Relaxed structures: HfNCl on SnS2

In the stack, the two sheets are strained by up to about 3% to share a cell.

The stack (Cl14Hf14N14S14Sn7), relaxed in r2SCAN+rVV10:
63
Lattice="9.5519 0 0 4.776 8.2722 0 0 0 26.5062" pbc="T T F"
S 5.458 0.784 6.983
S 8.869 1.967 6.983
S 2.726 3.153 6.981
S 6.144 4.333 6.982
S 9.551 5.515 6.986
S 12.966 6.699 6.984
S 6.821 7.88 6.984
Sn 9.551 0.001 8.47
Sn 3.41 1.181 8.465
Sn 6.824 2.363 8.465
Sn 10.233 3.545 8.468
Sn 4.094 4.728 8.462
Sn 7.506 5.909 8.468
Sn 10.916 7.091 8.469
S 4.773 2.756 9.939
S 11.603 5.127 9.949
S 5.465 6.3 9.949
S 7.503 0.392 9.955
S 1.362 1.581 9.953
S 8.188 3.933 9.953
S 8.865 7.485 9.955
Cl 2.36 0.561 13.322
Cl 8.499 1.748 13.319
Cl 5.091 2.929 13.34
Cl 11.224 4.101 13.327
Cl 7.811 5.296 13.322
Cl 4.396 6.473 13.327
Cl 10.547 7.654 13.32
Hf 4.404 0.957 15.114
Hf 10.544 2.14 15.112
Hf 7.133 3.321 15.113
Hf 3.721 4.503 15.115
Hf 9.861 5.685 15.113
Hf 6.451 6.867 15.112
Hf 12.591 8.048 15.112
N 0.31 0.17 15.545
N 6.452 1.35 15.547
N 3.038 2.532 15.548
N 9.179 3.716 15.547
N 5.769 4.899 15.547
N 11.907 6.078 15.547
N 8.498 7.261 15.547
N 4.404 0.958 17.253
N 10.543 2.14 17.253
N 7.132 3.321 17.254
N 3.721 4.503 17.253
N 9.862 5.685 17.254
N 6.451 6.867 17.254
N 12.591 8.048 17.254
Hf 0.31 0.17 17.687
Hf 6.451 1.351 17.688
Hf 3.038 2.533 17.688
Hf 9.18 3.715 17.688
Hf 5.768 4.897 17.688
Hf 11.909 6.079 17.688
Hf 8.497 7.261 17.688
Cl 2.358 0.565 19.478
Cl 8.497 1.745 19.478
Cl 5.086 2.928 19.478
Cl 11.228 4.108 19.478
Cl 7.816 5.291 19.478
Cl 4.404 6.473 19.478
Cl 10.546 7.656 19.478
